Relaxed crystal structures

Hf4Os5P3 (Amm2), relaxed in r2SCAN:
{"group": "Amm2", "cell": {"a": 7.821, "b": 5.193, "c": 9.467}, "sites": [["Hf", "4c", 0.1919, 0, 0.3333], ["Hf", "4c", 0.313, 0, 0.6523], ["P", "4c", 0.2588, 0, 0.0334], ["P", "2a", 0, 0, 0.7736], ["Os", "4d", 0, 0.2451, 0.0582], ["Os", "2b", 0.5, 0, 0.1743], ["Os", "4e", 0.5, 0.2406, 0.9143]]}

Hf2Os3P (P63/mmc), relaxed in r2SCAN:
{"group": "P6_3/mmc", "cell": {"a": 5.325, "c": 7.706}, "sites": [["Hf", "4f", "1/3", "2/3", 0.0611], ["P", "2a", 0, 0, 0], ["Os", "6h", 0.8315, 0.663, 0.25]]}

HfOsP (Pnma), relaxed in LDA:
{"group": "Pnma", "cell": {"a": 6.301, "b": 3.85, "c": 7.218}, "sites": [["Hf", "4c", 0.0217, 0.25, 0.6774], ["Os", "4c", 0.1549, 0.25, 0.0599], ["P", "4c", 0.275, 0.25, 0.3749]]}
